Relaxed point defects in ScZr6N14Li13Mg (P3)

Each is one defect in a periodic cell, named by the atoms that it adds and removes. Nearby atoms may have rearranged, and its site needn't be the most stable one. Unless it was free, the lattice is the bulk crystal's, which may come from another functional.

One N vacancy (Li39Mg3N41Sc3Zr18), relaxed in r2SCAN:
104
Lattice="8.6896 0 -5.4617 -4.3448 7.5254 -5.4617 4.3448 7.5254 5.4617" pbc="T T T"
Li 5.567 6.135 -7.542
Li 2.513 7.123 -7.52
Li 4.893 9.279 -7.517
N 6.842 4.673 -6.673
N 3.715 5.703 -6.669
N 0.627 6.789 -6.697
N 6.234 7.883 -6.682
N 3.083 8.963 -6.666
N 5.566 11.105 -6.716
Zr 4.945 4.318 -5.519
Zr 1.264 8.601 -5.503
Zr 6.822 9.69 -5.497
Zr 8.032 3.063 -5.44
Zr 1.916 5.397 -5.379
Zr -1.287 6.486 -5.379
Zr 7.326 6.563 -5.44
Sc 4.314 7.531 -5.441
Zr 3.733 10.695 -5.399
Zr 6.251 12.936 -5.399
Sc 8.7 15.021 -5.441
N 6.21 2.836 -4.255
N 8.041 8.255 -4.255
N 1.858 10.385 -4.256
N 7.457 11.467 -4.256
N 9.305 1.806 -4.239
N 3.119 3.95 -4.247
N 0 5.017 -4.162
N -3.09 6.077 -4.229
N 5.601 6.09 -4.239
N 2.464 7.163 -4.229
N -0.636 8.251 -4.247
N 4.961 9.35 -4.242
N 4.345 12.542 -4.189
N 6.801 14.672 -4.242
Li 7.431 1.365 -3.374
Li 4.349 2.503 -3.396
Li 1.334 3.48 -3.397
Li -1.998 4.631 -3.397
Li 3.77 5.747 -3.373
Li 0.664 6.941 -3.397
Li -2.518 7.917 -3.373
Li 6.156 7.932 -3.374
Li 3.089 8.932 -3.372
Li 0.003 10.041 -3.396
Li 8.682 10.033 -3.396
Li 5.679 11.003 -3.401
Li 2.344 12.157 -3.401
Li 8.099 13.26 -3.372
Li 5.011 14.468 -3.401
Li 10.138 3.349 -3.343
Li 6.521 4.596 -3.343
Li 9.41 7.105 -3.343
Mg 8.69 5.017 -2.225
Li 3.713 0.701 -2.092
Li 0.593 1.753 -2.081
Li 6.24 2.817 -2.09
Li 3.12 3.948 -2.108
Mg 0 5.017 -2.091
Li 5.59 6.174 -2.056
Li 11.242 7.123 -2.056
Li 2.53 7.162 -2.081
Li 8.01 8.238 -2.09
Li -0.634 8.253 -2.108
Li 4.912 9.313 -2.059
Li 1.881 10.391 -2.092
Li 10.549 10.375 -2.108
Li -1.215 11.521 -2.09
Li 7.44 11.485 -2.092
Mg 4.345 12.542 -2.125
Li 1.264 13.666 -2.059
N 6.834 4.679 -1.254
N 9.324 6.793 -1.254
N 1.894 0.366 -1.208
N 4.353 2.505 -1.241
N 1.222 3.589 -1.211
N 3.71 5.711 -1.22
N 0.625 6.789 -1.211
N 6.221 7.9 -1.205
N 3.081 8.982 -1.208
N 11.78 8.983 -1.22
N -0.001 10.043 -1.241
N 8.682 10.029 -1.241
N 5.566 11.113 -1.235
N 2.497 12.199 -1.235
N -0.614 13.239 -1.205
Zr 2.477 2.124 -0.057
Zr 1.267 8.609 -0.057
Zr 4.981 4.298 -0.036
Zr 2.021 5.424 0.022
Sc 4.365 7.549 0.021
Zr 9.921 8.588 -0.036
Zr 6.816 9.655 -0.042
Zr 0.609 11.846 -0.042
Zr 7.396 6.471 0.063
Zr 3.716 10.693 0.083
N 3.129 3.96 1.207
N 5.617 6.079 1.22
N 2.473 7.156 1.223
N 8.064 8.25 1.206
N 4.971 9.336 1.233
N 1.861 10.375 1.215
Li 3.792 5.753 2.088
Li 6.191 7.91 2.089
Li 3.092 8.912 2.089
